Relaxed point defects in Sn2O3 (R-3)

Each is one defect in a periodic cell, named by the atoms that it adds and removes. Nearby atoms may have rearranged, and its site needn't be the most stable one. Unless it was free, the lattice is the bulk crystal's, which may come from another functional.

Sb in place of one Sn atom (O36SbSn23, charge -2, atomic moments summing to 0.6 μB), loosely relaxed in r2SCAN+rVV10:
60
Lattice="5.314 -9.2041 0 -2.657 -7.6701 6.8674 -7.971 -1.534 -6.8674" pbc="T T T"
O -6.192 -4.558 -5.929
O -3.73 -8.857 -5.561
Sn -5.304 -6.063 -4.689
Sb -5.946 -2.288 -3.847
Sn -2.706 -13.825 -2.282
Sn -5.302 -9.17 -2.337
Sn -2.724 -4.523 -2.255
Sn 0.021 -9.102 -2.231
O -7.031 -12.221 -1.31
O -4.362 -10.815 -1.28
O -7.21 -9.14 -1.264
O -1.834 -9.165 -1.186
O -4.424 -7.582 -1.175
O -1.78 -6.174 -1.171
O 0.719 -4.545 -1.17
O -4.534 -13.855 -1.135
O -1.758 -12.241 -1.096
O 0.961 -7.553 -1.055
O -7.077 -6.198 -1.131
O -4.555 -4.573 -1.126
O -1.836 -2.986 -1.135
O -4.455 -16.827 -1.021
O 0.881 -10.727 -1.041
O 3.426 -9.151 -1.002
Sn -7.975 -10.753 -0.238
Sn -5.306 -12.256 -0.129
Sn -2.678 -10.704 -0.072
Sn -0.034 -12.258 0.022
Sn -7.994 -7.671 0.005
Sn -2.691 -7.653 -0.046
Sn -5.349 -6.137 -0.015
Sn -0.044 -6.094 -0.039
Sn -0.075 -3.012 0.007
Sn -5.369 -15.328 0.092
Sn 2.626 -10.709 0.109
Sn 2.647 -7.612 0.161
O -6.226 -10.76 0.879
O -3.598 -12.189 1.042
O -3.491 -9.196 1.016
O -3.565 -15.371 1.121
O -0.842 -13.817 1.126
O -6.134 -13.681 1.088
O -0.981 -10.786 1.116
O -8.675 -9.301 1.055
O -6.256 -7.619 1.114
O -0.965 -7.58 1.086
O -3.604 -6.167 1.073
O 1.633 -6.093 1.145
O -0.869 -4.613 1.092
O 1.65 -12.219 1.169
O 4.267 -10.963 1.199
O 1.75 -9.172 1.197
Sn -2.69 -13.76 2.203
Sn -0.1 -9.178 2.224
Sn -2.66 -4.594 2.211
Sn -5.446 -9.303 2.271
Sn -0.079 -12.345 4.608
Sn -2.793 -7.589 4.687
O -1.817 -9.237 5.668
O 0.872 -13.829 5.762

Sb in place of one Sn atom (O36SbSn23, atomic moments summing to 0.5 μB), loosely relaxed in r2SCAN+rVV10:
60
Lattice="5.314 -9.2041 0 -2.657 -7.6701 6.8674 -7.971 -1.534 -6.8674" pbc="T T T"
O -3.527 -9.19 -5.702
O -6.231 -4.55 -5.706
Sn -5.298 -6.149 -4.608
Sb -2.843 -10.757 -4.533
Sn -5.325 -9.228 -2.267
Sn -2.689 -13.796 -2.212
Sn 0.003 -9.193 -2.24
Sn -2.644 -4.574 -2.217
O -1.855 -9.211 -1.156
O -4.52 -13.787 -1.1
O -1.738 -12.213 -1.121
O -4.412 -10.799 -1.089
O 0.929 -10.799 -1.129
O -7.159 -9.215 -1.108
O 3.484 -9.196 -1.074
O -9.71 -7.594 -1.119
O -4.382 -7.622 -1.145
O 0.934 -7.612 -1.095
O -7.071 -6.191 -1.124
O -1.723 -6.186 -1.126
O -4.5 -4.596 -1.143
O 0.819 -4.597 -1.094
O -1.713 -2.996 -1.065
O -7.063 -12.221 -1.047
Sn -5.289 -15.335 0.019
Sn 0.003 -12.275 -0.012
Sn -2.66 -10.738 -0.007
Sn 2.647 -10.735 0.009
Sn -7.972 -7.683 0.017
Sn -2.653 -7.674 -0.027
Sn 2.659 -7.669 0.034
Sn -5.315 -6.147 -0.041
Sn 0.003 -6.136 0.011
Sn 0.022 -3.067 0.039
Sn -5.319 -12.264 0.051
Sn -7.98 -10.718 0.052
O -3.556 -15.381 1.122
O -0.79 -13.815 1.102
O -3.56 -12.21 1.135
O 1.741 -12.215 1.119
O -0.916 -10.793 1.098
O -8.858 -9.188 1.128
O -3.447 -9.2 1.118
O 1.844 -9.21 1.133
O -6.216 -7.603 1.114
O -0.924 -7.617 1.11
O -3.576 -6.193 1.08
O 1.738 -6.201 1.143
O -0.807 -4.602 1.141
O -6.106 -13.827 1.166
O -6.234 -10.792 1.172
O 4.407 -10.752 1.166
Sn -2.613 -13.81 2.226
Sn -5.278 -9.185 2.23
Sn -0.005 -9.215 2.227
Sn -2.667 -4.63 2.222
Sn 0.01 -12.256 4.691
Sn -2.653 -7.667 4.67
O 0.932 -13.874 5.805
O -1.744 -9.276 5.771

Sb in place of one Sn atom (O84SbSn55, charge +1), relaxed in r2SCAN+rVV10:
140
Lattice="10.628 9.2041 0 -2.657 13.8062 0 2.657 7.6701 13.7349" pbc="T T T"
Sn 0.001 6.136 0.003
Sn 5.315 6.136 0.002
Sn 2.656 10.737 0.003
Sn 7.971 10.739 0.003
Sn 0.001 15.34 0.002
Sn 5.314 15.341 0.007
Sn 2.656 16.875 -0.001
Sn 7.972 19.944 0.002
O 1.734 3.009 1.118
O 4.497 4.599 1.118
O 1.739 6.2 1.119
O -0.922 7.612 1.117
O 4.392 7.613 1.116
O 1.839 9.2 1.117
O 7.154 9.201 1.118
O -0.92 10.804 1.12
O 4.394 10.802 1.119
O 9.707 10.804 1.123
O 1.735 12.214 1.115
O 7.048 12.214 1.12
O -0.816 13.802 1.12
O 4.495 13.802 1.12
O 9.81 13.802 1.116
O 1.737 15.405 1.122
O 7.054 15.403 1.122
O 4.392 16.819 1.119
O 7.155 18.406 1.12
O 4.395 20.007 1.118
O 7.048 21.418 1.119
Sn 2.655 4.605 2.218
Sn -0.002 9.204 2.218
Sn 5.31 9.203 2.218
Sn 2.653 13.804 2.217
Sn 7.972 13.808 2.218
Sn 5.31 18.412 2.217
Sn 7.97 23.011 2.212
Sn 2.656 10.741 4.636
Sn 7.967 10.766 4.637
Sn 0.032 15.333 4.638
Sn 5.315 15.341 4.642
Sn 10.63 15.338 4.636
Sn 2.664 19.941 4.636
Sn 7.954 19.921 4.638
O 0.926 4.513 5.732
O 3.479 6.144 5.742
O 0.923 7.725 5.744
O 6.259 7.745 5.735
O 3.573 9.144 5.74
O 6.141 10.749 5.745
O 0.792 10.751 5.736
O 6.237 13.738 5.748
O 0.923 16.923 5.748
O 8.881 18.35 5.746
O 3.572 12.329 5.761
O 8.899 12.318 5.766
O 0.906 13.745 5.765
O 3.468 15.345 5.752
O 8.794 15.339 5.759
O 6.24 16.938 5.753
O 3.579 18.351 5.758
O 6.142 19.955 5.768
O 8.861 21.596 5.779
O 6.305 22.943 5.774
O 8.753 24.489 5.777
Sn 5.309 9.21 6.849
Sn 2.658 7.672 6.867
Sn 0.011 12.266 6.876
Sn 5.314 12.275 6.873
Sn 10.631 12.286 6.874
Sn 2.661 13.811 6.872
Sn 7.967 13.808 6.87
Sn 2.658 16.877 6.875
Sn 7.972 16.873 6.874
Sn 0.008 18.414 6.851
Sn 5.314 18.402 6.873
Sn 10.627 18.402 6.852
Sn 5.304 21.471 6.875
Sb 7.971 23.011 6.866
O 1.837 6.128 7.973
O 4.404 7.736 7.974
O 1.731 9.155 7.972
O 4.505 10.733 7.984
O 7.058 12.327 7.987
O 1.723 12.352 8.001
O 4.392 13.748 7.989
O 9.702 13.729 7.996
O 1.829 15.339 7.987
O 7.155 15.337 7.99
O 4.393 16.939 7.994
O 9.709 16.946 7.988
O 1.729 18.349 7.986
O 7.055 18.36 7.986
O 4.517 19.946 7.998
O 9.801 19.943 7.971
O 7.085 21.605 7.968
O 4.401 22.962 7.966
O 9.635 22.952 7.964
O 7.192 24.483 7.963
O 9.711 26.136 7.972
Sn 2.66 10.736 9.094
Sn 7.941 10.735 9.099
Sn 5.314 15.341 9.103
Sn 10.629 15.345 9.095
Sn 0.007 15.371 9.099
Sn 2.651 19.945 9.095
Sn 7.988 19.922 9.1
Sn 2.659 7.67 11.512
Sn 5.317 12.272 11.517
Sn 2.66 16.872 11.517
Sn 7.973 16.874 11.517
Sn 5.317 21.475 11.52
Sn 10.631 21.476 11.519
Sn 7.972 26.077 11.519
O 3.579 9.26 12.618
O 6.236 10.672 12.612
O 3.475 12.275 12.616
O 6.237 13.863 12.617
O 3.576 15.276 12.614
O 8.89 15.277 12.613
O 0.815 16.877 12.614
O 6.132 16.878 12.616
O 11.446 16.879 12.617
O 3.58 18.464 12.615
O 8.894 18.47 12.615
O 0.919 19.879 12.614
O 6.234 19.878 12.613
O 11.546 19.88 12.614
O 3.477 21.479 12.616
O 8.788 21.48 12.618
O 6.237 23.069 12.62
O 11.55 23.069 12.615
O 8.89 24.48 12.617
O 6.131 26.081 12.614
O 8.892 27.669 12.617
Sn 2.657 10.737 13.73
Sn 5.314 15.34 13.73
Sn 10.627 15.341 13.73
Sn 2.657 19.941 13.729
Sn 7.971 19.942 13.733
Sn 10.628 24.545 13.733

Sb in place of one Sn atom (O36SbSn23, charge +1), relaxed in HSE06:
60
Lattice="5.314 -9.2041 0 -2.657 -7.6701 6.8674 -7.971 -1.534 -6.8674" pbc="T T T"
O -3.579 -9.14 -5.75
O -6.224 -4.542 -5.772
Sn -2.642 -10.748 -4.671
Sn -5.309 -6.142 -4.674
Sn -2.688 -13.813 -2.209
Sn -5.329 -9.169 -2.213
Sn 0.014 -9.205 -2.201
Sn -2.668 -4.587 -2.204
O -4.498 -13.793 -1.096
O -7.027 -12.194 -1.122
O -1.771 -12.151 -1.074
O -4.316 -10.798 -1.087
O 0.908 -10.798 -1.098
O -1.89 -9.264 -1.086
O -7.155 -9.191 -1.119
O 3.451 -9.2 -1.113
O -9.706 -7.604 -1.1
O -4.39 -7.622 -1.094
O 0.92 -7.62 -1.109
O -7.055 -6.193 -1.116
O -1.737 -6.218 -1.132
O -4.529 -4.594 -1.119
O 0.802 -4.597 -1.125
O -1.747 -3.011 -1.096
Sn -5.316 -15.341 0.007
Sn -5.32 -12.273 0.002
Sn 0.009 -12.274 0.008
Sn -7.977 -10.733 -0.018
Sb -2.658 -10.737 -0.002
Sn 2.658 -10.734 0.007
Sn -7.973 -7.668 0.001
Sn -2.655 -7.656 0.001
Sn 2.659 -7.667 0.003
Sn -5.321 -6.136 -0.007
Sn 0.002 -6.132 -0.018
Sn 0.001 -3.066 -0.004
O -3.57 -15.388 1.105
O -6.097 -13.796 1.125
O -0.814 -13.801 1.103
O 1.719 -12.196 1.127
O -3.54 -12.14 1.09
O -6.225 -10.786 1.082
O -0.997 -10.791 1.08
O 4.394 -10.799 1.104
O -3.426 -9.267 1.086
O -8.765 -9.207 1.111
O 1.839 -9.203 1.112
O -6.232 -7.608 1.111
O -0.924 -7.615 1.094
O -3.587 -6.203 1.103
O 1.727 -6.197 1.1
O -0.81 -4.609 1.099
Sn -2.632 -13.827 2.212
Sn -5.329 -9.218 2.202
Sn 0.014 -9.182 2.207
Sn -2.641 -4.609 2.201
Sn -0.007 -12.261 4.663
Sn -2.675 -7.654 4.669
O -1.74 -9.263 5.747
O 0.921 -13.856 5.765

Sb in place of one Sn atom (O36SbSn23, atomic moments summing to 0.8 μB), loosely relaxed in HSE06:
60
Lattice="5.314 -9.2041 0 -2.657 -7.6701 6.8674 -7.971 -1.534 -6.8674" pbc="T T T"
O -3.573 -9.139 -5.76
O -6.237 -4.537 -5.752
Sn -2.65 -10.744 -4.668
Sn -5.308 -6.147 -4.668
Sn -2.671 -13.817 -2.211
Sn -5.348 -9.179 -2.218
Sn 0.018 -9.178 -2.218
Sn -2.665 -4.588 -2.205
O -4.511 -13.8 -1.113
O -7.058 -12.219 -1.097
O -1.722 -12.237 -1.115
O -4.432 -10.801 -1.139
O 0.919 -10.794 -1.106
O -7.175 -9.199 -1.114
O -1.833 -9.171 -1.134
O 3.462 -9.196 -1.124
O -9.707 -7.61 -1.111
O -4.394 -7.614 -1.098
O 0.932 -7.604 -1.105
O -7.052 -6.208 -1.122
O -1.738 -6.187 -1.11
O -4.506 -4.597 -1.116
O 0.804 -4.596 -1.116
O -1.731 -3.004 -1.109
Sn -5.317 -15.339 -0.012
Sn -5.322 -12.275 0.006
Sn 0.012 -12.274 0.007
Sn -7.977 -10.738 -0.003
Sb -2.661 -10.735 0.001
Sn 2.66 -10.733 -0.011
Sn -7.977 -7.671 -0.001
Sn -2.656 -7.657 0.008
Sn 2.665 -7.665 -0.001
Sn -5.318 -6.134 -0.009
Sn -0.001 -6.133 -0.007
Sn 0.002 -3.065 0.002
O -3.586 -15.405 1.099
O -6.127 -13.814 1.108
O -0.803 -13.81 1.109
O -3.588 -12.238 1.132
O 1.749 -12.209 1.107
O -6.24 -10.792 1.101
O -0.893 -10.794 1.13
O 4.393 -10.791 1.097
O -8.778 -9.207 1.113
O -3.482 -9.176 1.147
O 1.866 -9.201 1.111
O -6.247 -7.594 1.112
O -0.916 -7.603 1.112
O -3.581 -6.18 1.098
O 1.735 -6.193 1.099
O -0.801 -4.602 1.112
Sn -2.642 -13.848 2.21
Sn -5.343 -9.19 2.221
Sn 0.039 -9.192 2.215
Sn -2.642 -4.606 2.2
Sn -0.015 -12.261 4.661
Sn -2.664 -7.664 4.658
O 0.92 -13.866 5.746
O -1.738 -9.267 5.751

Sb in place of one Sn atom (O36SbSn23, charge -1), loosely relaxed in HSE06:
60
Lattice="5.314 -9.2041 0 -2.657 -7.6701 6.8674 -7.971 -1.534 -6.8674" pbc="T T T"
O -3.577 -9.126 -5.733
O -6.26 -4.513 -5.702
Sn -2.651 -10.733 -4.632
Sn -5.272 -6.124 -4.65
Sn -2.659 -13.857 -2.255
Sn -5.463 -9.17 -2.294
Sn 0.072 -9.117 -2.247
Sn -2.632 -4.585 -2.208
O -4.739 -10.878 -1.444
O -4.518 -13.832 -1.157
O -1.647 -12.336 -1.212
O -1.695 -9.038 -1.171
O -7.16 -12.286 -1.061
O 0.935 -10.791 -1.124
O -7.258 -9.206 -1.134
O 3.461 -9.186 -1.092
O -9.727 -7.619 -1.092
O -4.392 -7.646 -1.095
O 0.956 -7.558 -1.089
O -7.054 -6.239 -1.137
O -1.737 -6.151 -1.072
O -4.467 -4.627 -1.133
O 0.779 -4.581 -1.083
O -1.732 -2.998 -1.082
Sn -5.324 -12.258 -0.084
Sb -2.656 -10.735 -0.11
Sn -5.322 -15.327 -0.011
Sn 0.017 -12.298 -0.043
Sn -7.986 -10.746 0.013
Sn 2.643 -10.726 0.003
Sn -7.987 -7.679 0.012
Sn -2.653 -7.664 0.014
Sn 2.662 -7.653 0.033
Sn -5.312 -6.157 -0.028
Sn -0.005 -6.122 0.03
Sn -0.014 -3.054 0.047
O -3.595 -15.414 1.102
O -6.136 -13.796 1.078
O -0.802 -13.826 1.079
O -3.622 -12.327 1.098
O 1.731 -12.209 1.107
O -6.222 -10.783 1.06
O -0.907 -10.814 1.056
O 4.367 -10.777 1.134
O -8.787 -9.211 1.137
O 1.836 -9.195 1.121
O -6.248 -7.606 1.105
O -3.582 -6.161 1.094
O 1.743 -6.162 1.121
O -3.46 -9.087 1.241
O -0.911 -7.582 1.15
O -0.814 -4.592 1.153
Sn -2.66 -13.828 2.19
Sn -5.307 -9.191 2.217
Sn -0.018 -9.236 2.196
Sn -2.677 -4.606 2.217
Sn -0.061 -12.288 4.668
Sn -2.674 -7.665 4.672
O 0.911 -13.877 5.752
O -1.769 -9.259 5.788

P in place of one Sn atom (O36PSn23, charge -1), loosely relaxed in r2SCAN+rVV10:
60
Lattice="5.314 -9.2041 0 -2.657 -7.6701 6.8674 -7.971 -1.534 -6.8674" pbc="T T T"
O -3.603 -9.348 -5.785
O -6.18 -4.456 -5.759
P -3.205 -10.752 -4.745
O -1.703 -10.742 -4.708
Sn -5.29 -6.093 -4.662
Sn -5.133 -9.193 -2.392
Sn -0.018 -9.201 -2.307
Sn -2.664 -13.884 -2.198
Sn -2.659 -4.568 -2.22
O -6.933 -9.216 -1.417
O 0.897 -10.842 -1.189
O -1.826 -9.206 -1.167
O 3.398 -9.183 -1.213
O 0.899 -7.551 -1.16
O -4.508 -13.841 -1.096
O -1.729 -12.269 -1.127
O -4.365 -10.839 -1.142
O -9.708 -7.634 -1.14
O -4.32 -7.588 -1.136
O -1.712 -6.15 -1.131
O -4.499 -4.623 -1.126
O 0.839 -4.531 -1.115
O -1.695 -2.985 -1.083
O -7.058 -12.182 -1.028
O -7.071 -6.262 -1.044
Sn -2.645 -10.761 -0.053
Sn 2.616 -10.717 -0.075
Sn 2.617 -7.659 -0.055
Sn -5.257 -15.412 0.034
Sn -5.299 -12.29 0.019
Sn 0.001 -12.3 -0.016
Sn -7.901 -10.55 0.015
Sn -7.92 -7.872 0.024
Sn -2.613 -7.662 -0.026
Sn -5.304 -6.182 -0.002
Sn 0.015 -6.067 -0.018
Sn 0.064 -2.97 0.022
O 1.78 -9.196 1.038
O -3.528 -15.49 1.115
O -0.767 -13.831 1.134
O -3.536 -12.242 1.109
O 1.752 -12.192 1.09
O -0.911 -10.803 1.071
O 4.362 -10.602 1.072
O -3.382 -9.215 1.102
O -0.891 -7.563 1.099
O -3.534 -6.178 1.092
O 1.755 -6.164 1.092
O -0.769 -4.523 1.124
O -6.072 -13.873 1.16
O -6.136 -10.82 1.171
O -6.124 -7.64 1.173
Sn -2.632 -13.873 2.198
Sn -5.19 -9.232 2.247
Sn -0.009 -9.205 2.193
Sn -2.636 -4.59 2.2
Sn -2.674 -7.648 4.61
Sn 0.044 -12.203 4.697
O -1.735 -9.218 5.713
O 0.96 -13.862 5.791

P in place of one Sn atom (O36PSn23, charge -3), loosely relaxed in r2SCAN+rVV10:
60
Lattice="5.314 -9.2041 0 -2.657 -7.6701 6.8674 -7.971 -1.534 -6.8674" pbc="T T T"
O -3.651 -9.344 -5.766
O -6.239 -4.799 -5.568
P -3.358 -10.731 -4.706
Sn -5.289 -6.286 -4.569
O -1.89 -10.658 -4.415
Sn -5.191 -9.187 -2.353
Sn -0.008 -9.221 -2.362
Sn -2.671 -4.563 -2.231
Sn -2.64 -13.939 -2.147
O -6.923 -9.225 -1.343
O 3.353 -9.188 -1.272
O 0.909 -10.87 -1.232
O -4.342 -10.844 -1.164
O -1.804 -9.203 -1.204
O 0.889 -7.546 -1.216
O -1.687 -6.172 -1.203
O 0.89 -4.546 -1.156
O -4.484 -13.829 -1.072
O -1.716 -12.277 -1.118
O -6.997 -12.245 -1.124
O -9.752 -7.618 -1.119
O -4.321 -7.586 -1.111
O -4.506 -4.633 -1.117
O -1.696 -3.055 -1.065
O -7.069 -6.24 -0.929
Sn -2.63 -10.75 -0.084
Sn 2.657 -10.746 -0.124
Sn 2.601 -7.684 -0.103
Sn -2.588 -7.646 -0.062
Sn 0.03 -6.04 -0.059
Sn -5.309 -12.281 0.024
Sn 0.019 -12.296 -0.013
Sn -7.952 -10.597 -0.048
Sn 0.202 -2.906 -0.033
Sn -5.255 -15.396 0.061
Sn -5.287 -6.183 0.063
Sn -7.961 -7.84 0.275
O 4.392 -10.566 1.032
O 1.765 -9.234 0.968
O -3.452 -6.123 1.048
O -0.785 -4.514 1.037
O -6.125 -13.86 1.133
O -3.539 -12.17 1.123
O 1.763 -12.165 1.087
O -6.103 -10.772 1.131
O -0.895 -10.783 1.051
O -3.318 -9.199 1.079
O -0.87 -7.56 1.057
O 1.721 -6.275 1.1
O -0.738 -13.794 1.171
O -3.611 -15.26 1.265
O -5.949 -7.604 1.341
Sn 0.015 -9.186 2.171
Sn -2.562 -4.558 2.179
Sn -2.618 -13.733 2.262
Sn -5.093 -9.282 2.269
Sn -2.739 -7.538 4.501
Sn 0.081 -12.249 4.652
O -1.974 -9.272 5.291
O 0.956 -13.876 5.788

P in place of one Sn atom (O36PSn23, charge -2, atomic moments summing to 0.8 μB), loosely relaxed in r2SCAN+rVV10:
60
Lattice="5.314 -9.2041 0 -2.657 -7.6701 6.8674 -7.971 -1.534 -6.8674" pbc="T T T"
O -3.624 -9.361 -5.778
O -6.209 -4.573 -5.727
P -3.262 -10.744 -4.733
O -1.764 -10.715 -4.623
Sn -5.3 -6.152 -4.641
Sn -5.161 -9.183 -2.383
Sn -0.017 -9.209 -2.333
Sn -2.666 -13.885 -2.193
Sn -2.672 -4.573 -2.23
O -6.933 -9.211 -1.412
O -4.361 -10.836 -1.154
O 0.895 -10.85 -1.205
O -1.82 -9.201 -1.186
O 3.376 -9.188 -1.226
O -9.753 -7.62 -1.167
O 0.894 -7.558 -1.178
O -1.709 -6.163 -1.159
O -4.515 -13.827 -1.103
O -1.723 -12.261 -1.139
O -4.32 -7.581 -1.133
O -4.499 -4.623 -1.122
O 0.832 -4.545 -1.136
O -1.712 -3.009 -1.078
O -7.051 -12.207 -1.041
O -7.064 -6.226 -1.031
Sn -2.643 -10.754 -0.072
Sn 2.617 -10.726 -0.085
Sn 2.611 -7.668 -0.068
Sn -5.261 -15.403 0.031
Sn -5.303 -12.284 0.023
Sn 0.002 -12.3 -0.018
Sn -7.915 -10.569 0.034
Sn -2.611 -7.658 -0.041
Sn -5.305 -6.181 0.017
Sn 0.012 -6.069 -0.035
Sn 0.072 -2.973 0.009
Sn -7.94 -7.845 0.077
O 1.765 -9.207 1.018
O -6.098 -13.871 1.149
O -0.76 -13.816 1.142
O -3.526 -12.222 1.099
O 1.745 -12.182 1.094
O -0.91 -10.796 1.059
O 4.357 -10.594 1.068
O -3.352 -9.211 1.092
O -0.89 -7.568 1.084
O -3.51 -6.16 1.077
O 1.735 -6.203 1.094
O -0.788 -4.537 1.102
O -3.565 -15.375 1.156
O -6.089 -10.815 1.193
O -6.063 -7.632 1.225
Sn -2.63 -13.815 2.22
Sn -0.013 -9.202 2.189
Sn -2.628 -4.586 2.203
Sn -5.142 -9.238 2.264
Sn -2.7 -7.636 4.571
Sn 0.045 -12.21 4.689
O -1.789 -9.235 5.642
O 0.942 -13.86 5.795

P in place of one Sn atom (O36PSn23, atomic moments summing to 0.8 μB), loosely relaxed in r2SCAN+rVV10:
60
Lattice="5.314 -9.2041 0 -2.657 -7.6701 6.8674 -7.971 -1.534 -6.8674" pbc="T T T"
O -3.572 -9.092 -5.701
O -6.247 -4.521 -5.704
Sn -2.645 -10.719 -4.593
Sn -5.246 -6.102 -4.627
Sn -5.366 -9.245 -2.27
Sn -2.638 -13.768 -2.207
Sn 0.06 -9.166 -2.234
Sn -2.64 -4.577 -2.199
O -4.499 -10.767 -1.225
O -1.67 -9.164 -1.195
O -4.462 -13.786 -1.096
O -7.102 -12.233 -1.091
O 0.891 -10.796 -1.064
O -7.231 -9.223 -1.144
O 3.446 -9.197 -1.055
O -4.376 -7.701 -1.123
O -9.731 -7.598 -1.079
O 0.959 -7.554 -1.093
O -7.021 -6.227 -1.12
O -1.725 -6.179 -1.119
O -4.489 -4.626 -1.111
O 0.783 -4.56 -1.087
O -1.801 -12.271 -1.015
O -1.768 -3.002 -1.046
Sn -5.278 -12.192 -0.092
Sn -2.595 -7.786 -0.113
Sn -5.301 -15.298 0.028
Sn -0.056 -12.298 -0.03
Sn -7.994 -10.736 0.015
Sn -7.967 -7.68 -0.009
Sn 2.663 -7.638 0.048
Sn -5.272 -6.201 -0.032
Sn -0.003 -6.114 0.019
Sn 2.612 -10.734 0.065
Sn -0.027 -3.05 0.066
P -2.624 -10.808 0.307
O -3.466 -11.965 1.05
O -3.281 -9.468 1.024
O -3.537 -15.379 1.115
O -0.757 -13.875 1.148
O -6.029 -13.712 1.123
O -1.195 -10.852 1.066
O -6.24 -10.791 1.117
O -8.778 -9.194 1.148
O -6.213 -7.662 1.1
O -0.92 -7.599 1.142
O -3.54 -6.335 1.077
O 1.739 -6.142 1.138
O 1.641 -12.204 1.158
O 4.35 -10.783 1.176
O 1.803 -9.173 1.159
O -0.84 -4.607 1.157
Sn -2.561 -13.863 2.231
Sn -5.305 -9.251 2.203
Sn -0.031 -9.146 2.247
Sn -2.707 -4.685 2.207
Sn -0.04 -12.265 4.669
Sn -2.699 -7.655 4.695
O 0.927 -13.832 5.788
O -1.783 -9.252 5.796

P in place of one Sn atom (O36PSn23, charge +1), relaxed in r2SCAN+rVV10:
60
Lattice="5.314 -9.2041 0 -2.657 -7.6701 6.8674 -7.971 -1.534 -6.8674" pbc="T T T"
O -6.203 -4.552 -5.786
O -3.585 -9.129 -5.737
Sn -2.633 -10.745 -4.66
Sn -5.28 -6.138 -4.672
Sn -2.665 -13.711 -2.186
Sn -5.246 -9.231 -2.196
Sn -0.085 -9.249 -2.182
Sn -2.695 -4.61 -2.202
O -4.477 -13.777 -1.11
O -6.952 -12.162 -1.143
O 0.878 -10.799 -1.109
O -7.124 -9.186 -1.135
O 3.451 -9.21 -1.104
O -9.703 -7.601 -1.096
O -4.383 -7.63 -1.116
O 0.896 -7.644 -1.116
O -1.759 -6.288 -1.147
O -7.053 -6.153 -1.112
O -4.58 -4.559 -1.125
O 0.797 -4.6 -1.137
O -1.77 -3.028 -1.087
O -1.904 -11.971 -0.98
O -4.091 -10.769 -0.989
O -1.97 -9.471 -0.987
Sn -5.305 -15.324 0.016
Sn -5.225 -12.22 -0.002
Sn -0.087 -12.23 0.009
Sn -7.95 -10.732 -0.029
P -2.658 -10.735 0.001
Sn 2.633 -10.745 0.017
Sn -2.663 -7.762 -0.003
Sn -7.952 -7.656 0.001
Sn 2.644 -7.672 0.008
Sn -5.311 -6.131 -0.007
Sn -0.018 -6.145 -0.026
Sn -0.001 -3.069 -0.004
O -3.408 -11.961 0.995
O -1.218 -10.77 0.989
O -3.343 -9.465 0.995
O -3.549 -15.36 1.111
O -0.818 -13.793 1.122
O -6.031 -13.747 1.137
O 1.646 -12.183 1.137
O -6.196 -10.777 1.087
O 4.384 -10.807 1.117
O -8.753 -9.207 1.108
O 1.797 -9.212 1.12
O -6.197 -7.628 1.108
O -0.938 -7.64 1.097
O -3.578 -6.259 1.102
O 1.717 -6.189 1.102
O -0.837 -4.618 1.095
Sn -2.642 -13.727 2.193
Sn -5.23 -9.252 2.179
Sn -0.077 -9.243 2.192
Sn -2.675 -4.622 2.201
Sn 0.014 -12.242 4.659
Sn -2.676 -7.651 4.664
O -1.732 -9.265 5.741
O 0.92 -13.839 5.779

P in place of one Sn atom (O36PSn23, charge +1), loosely relaxed in HSE06:
60
Lattice="5.314 -9.2041 0 -2.657 -7.6701 6.8674 -7.971 -1.534 -6.8674" pbc="T T T"
O -3.411 -9.425 -5.842
O -6.238 -4.526 -5.753
P -2.65 -10.737 -5.142
Sn -5.3 -6.148 -4.654
Sn -2.646 -13.744 -2.21
Sn -5.295 -9.207 -2.168
Sn -0.065 -9.204 -2.211
Sn -2.672 -4.598 -2.154
O 3.432 -9.202 -1.182
O -9.684 -7.585 -1.179
O -4.498 -13.777 -1.109
O -7.039 -12.247 -1.086
O -1.733 -12.202 -1.06
O -4.409 -10.793 -1.053
O 0.901 -10.8 -1.108
O -7.197 -9.209 -1.058
O -1.869 -9.195 -1.075
O -4.396 -7.615 -1.059
O 0.895 -7.615 -1.101
O -7.035 -6.172 -1.114
O -1.743 -6.18 -1.056
O -4.496 -4.593 -1.063
O 0.827 -4.622 -1.103
O -1.704 -2.973 -1.048
Sn -5.275 -15.337 -0.048
Sn -5.316 -12.281 0.043
Sn 0.008 -12.263 0.039
Sn -7.987 -10.77 -0.034
Sn -2.66 -10.735 0.04
Sn 2.638 -10.71 -0.039
Sn -2.658 -7.667 0.048
Sn 2.638 -7.697 -0.04
Sn -7.977 -7.636 -0.042
Sn -5.32 -6.135 0.031
Sn 0.006 -6.138 0.028
Sn 0.041 -3.07 -0.022
O 4.559 -10.513 1.019
O -9.113 -9.205 1.015
O -3.588 -15.42 1.094
O -6.111 -13.874 1.122
O -0.795 -13.803 1.15
O 1.787 -12.166 1.129
O -6.301 -10.805 1.131
O -0.915 -10.79 1.14
O 1.886 -9.203 1.11
O -6.292 -7.626 1.123
O -3.591 -6.195 1.147
O 1.783 -6.225 1.107
O -0.769 -4.556 1.132
O -3.592 -12.208 1.156
O -3.466 -9.205 1.158
O -0.913 -7.589 1.156
Sn -2.651 -13.827 2.221
Sn -5.322 -9.216 2.22
Sn 0.031 -9.207 2.221
Sn -2.636 -4.599 2.217
Sn -2.664 -7.668 4.606
Sn 0.006 -12.285 4.671
O -1.715 -9.304 5.686
O 0.951 -13.917 5.79
